Relaxed point defects in LiPd (Pm-3m)

Each is one defect in a periodic cell, named by the atoms that it adds and removes. Nearby atoms may have rearranged, and its site needn't be the most stable one. Unless it was free, the lattice is the bulk crystal's, which may come from another functional.

One Pd vacancy (Li32Pd31), relaxed in r2SCAN:
63
Lattice="5.9191 -5.9191 -5.9191 5.9191 5.9191 -5.9191 5.9191 5.9191 5.9191" pbc="T T T"
Li 8.865 -0.019 -8.86
Pd 7.399 -1.512 -7.366
Pd 7.399 1.48 -7.399
Pd 10.391 1.48 -7.431
Li 5.973 -3.013 -5.865
Li 8.897 0.014 -5.938
Li 8.897 2.946 -5.938
Li 11.819 2.978 -5.905
Pd 4.472 -1.512 -4.439
Pd 7.399 -1.391 -4.439
Pd 4.439 1.48 -4.439
Pd 7.399 1.48 -4.439
Pd 10.358 1.48 -4.439
Pd 7.399 4.35 -4.439
Pd 13.318 4.439 -4.439
Pd 4.472 4.472 -4.439
Pd 10.326 4.472 -4.439
Li 5.973 -3.013 -3.013
Li 2.978 -0.019 -2.973
Li 2.978 2.978 -2.973
Li 11.819 2.978 -2.973
Li 5.973 5.973 -3.013
Li 8.825 5.973 -3.013
Li 2.946 -2.941 -2.941
Li 5.9 0.014 -2.941
Li 8.897 0.014 -2.941
Li 5.9 2.946 -2.941
Li 8.897 2.946 -2.941
Li 11.852 5.9 -2.941
Pd 4.439 -1.48 -1.48
Pd 7.399 -1.512 -1.512
Pd 7.399 1.48 -1.48
Pd 4.439 4.439 -1.48
Pd 10.358 4.439 -1.48
Pd 7.399 4.472 -1.512
Pd 10.326 7.399 -1.512
Pd 1.48 -1.447 -1.447
Pd 4.407 1.48 -1.447
Pd 10.391 1.48 -1.447
Pd 7.399 7.399 -1.391
Li 5.933 -0.019 -0.019
Li 8.865 -0.019 -0.019
Li 5.933 2.978 -0.019
Li 8.865 2.978 -0.019
Li 5.9 5.9 0.014
Li 8.897 5.9 0.014
Li 11.819 5.933 -0.019
Li 8.897 8.897 0.014
Li 11.819 8.865 -0.019
Li 0.054 0.054 0.054
Li 2.906 0.054 0.054
Li 2.906 2.906 0.054
Pd 4.528 1.48 1.48
Pd 7.399 1.48 1.48
Pd 10.269 1.48 1.48
Pd 4.407 4.407 1.48
Pd 7.399 4.439 1.48
Pd 7.399 7.399 1.48
Li 2.906 2.906 2.906
Li 5.9 5.9 2.946
Li 5.933 2.978 2.978
Pd 4.439 4.439 4.439
Pd 7.399 7.399 4.35
